Relaxed structures from a DFT study of these cases:
- the etch step (*Ge)SiF3 + F2(g) → *GeF + SiF4(g) (F2 breaking the last Si-Ge back bond; once the site has reacted with 2 F2) on Si0.5Ge0.5(100)-(2×1), with one F on each dimer atom
- the etch step F2(g) → F (on a further Ge) + F (on a further Si), with the surface's Ge-Si parted (the first reaction of F2 near the Si-Ge back bond of (*Ge)SiF3; once the site has reacted with 2 F2) on Si0.5Ge0.5(100)-(2×1), with one F on each dimer atom

They can include metastable forms and reference structures, such as a clean host or a free molecule. Learned potentials proposed many of the starting structures, and made any amorphous part.

A slab (F14Ge28H16Si28), relaxed in r2SCAN+rVV10 with the first 32 atoms held:
86
Lattice="11.0667 0 0 0 11.0667 0 0 0 27.5" pbc="T T F"
H 3.6 0.84 6.01
H 9.12 0.84 6.01
H 4.7 1.92 6.02
H 10.26 1.95 6.04
H 0.81 3.58 6.04
H 6.37 3.6 6.02
H 1.93 4.68 6.03
H 7.48 4.72 6.05
H 9.13 6.33 6.04
H 3.58 6.37 6
H 4.72 7.49 6.04
H 10.24 7.5 6.04
H 0.83 9.1 6.05
H 6.34 9.12 6.04
H 1.93 10.23 6.02
H 7.47 10.22 6.02
Ge 2.77 0 6.96
Ge 8.3 0 6.96
Si 0 2.77 6.96
Ge 5.53 2.77 6.96
Ge 2.77 5.53 6.96
Si 8.3 5.53 6.96
Si 0 8.3 6.96
Si 5.53 8.3 6.96
Si 1.38 1.38 8.34
Ge 6.92 1.38 8.34
Si 4.15 4.15 8.34
Ge 9.68 4.15 8.34
Si 1.38 6.92 8.34
Si 6.92 6.92 8.34
Ge 4.15 9.68 8.34
Ge 9.68 9.68 8.34
Si 2.729 2.805 9.674
Si 0.049 5.516 9.702
Ge 5.531 5.533 9.689
Ge 2.729 8.292 9.739
Si 8.266 8.305 9.69
Si 5.548 11.049 9.718
Ge 0.011 0.018 9.785
Ge 8.328 2.745 9.774
Ge 4.104 1.374 11
Si 6.884 4.135 11.032
Ge 9.657 6.889 11.001
Si 1.399 4.159 11.123
Si 1.367 9.642 11.14
Si 9.732 1.431 11.206
Ge 4.179 6.94 11.152
Ge 6.928 9.679 11.162
Si 8.205 5.542 12.306
Ge 5.534 2.755 12.403
Si 2.758 11.045 12.391
Ge 11.026 8.218 12.5
Ge 8.376 0.025 12.605
Si 0.07 2.795 12.557
Ge 2.799 5.528 12.562
Si 5.526 8.309 12.586
Ge 9.5 4.16 13.743
Si 1.441 1.319 13.829
Si 6.901 6.809 13.801
Si 4.171 9.806 13.83
Si 9.81 9.687 13.925
Ge 6.863 1.402 13.956
Ge 4.216 4.107 13.954
Ge 1.442 6.959 13.991
F 10.065 5.597 14.702
Si 5.046 0.452 15.141
Ge 3.296 2.164 15.094
Ge 8.243 8.316 15.083
Ge 2.338 8.948 15.063
Si 0.538 10.637 15.11
Ge 7.725 3.321 15.175
Si 6.015 5.098 15.161
F 0.803 4.066 15.598
F 7.017 9.478 15.593
Si 1.125 5.597 15.898
F 2.62 5.545 16.426
F 5.671 5.581 16.634
F 8.799 7.663 16.576
F 0.17 11.046 16.603
F 5.285 0.136 16.677
F 2.739 8.538 16.71
F 2.868 2.478 16.751
F 8.274 2.928 16.775
F 0.215 6.137 17.047
F 1.4 4.019 18.709
F 2.719 4.262 19.1

A slab (F14Ge28H16Si28), relaxed in r2SCAN+rVV10 with the first 32 atoms held:
86
Lattice="11.0667 0 0 0 11.0667 0 0 0 27.5" pbc="T T F"
H 3.6 0.84 6.01
H 9.12 0.84 6.01
H 4.7 1.92 6.02
H 10.26 1.95 6.04
H 0.81 3.58 6.04
H 6.37 3.6 6.02
H 1.93 4.68 6.03
H 7.48 4.72 6.05
H 9.13 6.33 6.04
H 3.58 6.37 6
H 4.72 7.49 6.04
H 10.24 7.5 6.04
H 0.83 9.1 6.05
H 6.34 9.12 6.04
H 1.93 10.23 6.02
H 7.47 10.22 6.02
Ge 2.77 0 6.96
Ge 8.3 0 6.96
Si 0 2.77 6.96
Ge 5.53 2.77 6.96
Ge 2.77 5.53 6.96
Si 8.3 5.53 6.96
Si 0 8.3 6.96
Si 5.53 8.3 6.96
Si 1.38 1.38 8.34
Ge 6.92 1.38 8.34
Si 4.15 4.15 8.34
Ge 9.68 4.15 8.34
Si 1.38 6.92 8.34
Si 6.92 6.92 8.34
Ge 4.15 9.68 8.34
Ge 9.68 9.68 8.34
Si 2.728 2.806 9.674
Si 0.049 5.517 9.703
Ge 5.531 5.533 9.69
Ge 2.73 8.29 9.738
Si 8.265 8.306 9.691
Si 5.55 11.048 9.717
Ge 0.012 0.016 9.783
Ge 8.328 2.745 9.774
Ge 4.108 1.375 10.997
Si 6.886 4.136 11.033
Ge 9.659 6.893 11.003
Si 1.398 4.162 11.125
Si 1.369 9.641 11.138
Si 9.73 1.427 11.202
Ge 4.177 6.939 11.154
Ge 6.927 9.678 11.164
Si 8.209 5.543 12.305
Ge 5.534 2.757 12.404
Si 2.765 11.042 12.383
Si 0.07 2.789 12.548
Ge 11.027 8.223 12.506
Ge 8.375 0.024 12.607
Ge 2.795 5.533 12.57
Si 5.523 8.309 12.587
Ge 9.497 4.147 13.737
Si 1.448 1.317 13.812
Si 6.901 6.809 13.797
Si 4.164 9.803 13.834
Si 9.812 9.693 13.933
Ge 6.859 1.399 13.957
Ge 4.217 4.108 13.956
Ge 1.436 6.965 14.003
F 10.078 5.57 14.71
Si 5.042 0.449 15.142
Ge 3.293 2.162 15.091
Ge 8.246 8.312 15.08
Ge 2.331 8.953 15.083
Si 0.537 10.659 15.114
Ge 7.721 3.317 15.175
Si 6.017 5.099 15.161
F 0.838 4.023 15.504
F 7.028 9.462 15.626
Si 1.114 5.55 15.872
F 2.61 5.508 16.406
F 0.163 0.086 16.578
F 5.675 5.587 16.632
F 8.818 7.622 16.555
F 5.284 0.131 16.678
F 2.854 2.476 16.745
F 2.765 8.527 16.716
F 8.277 2.932 16.774
F 0.202 5.983 17.063
F 10.745 8.653 17.813
F 0.651 9.242 18.632
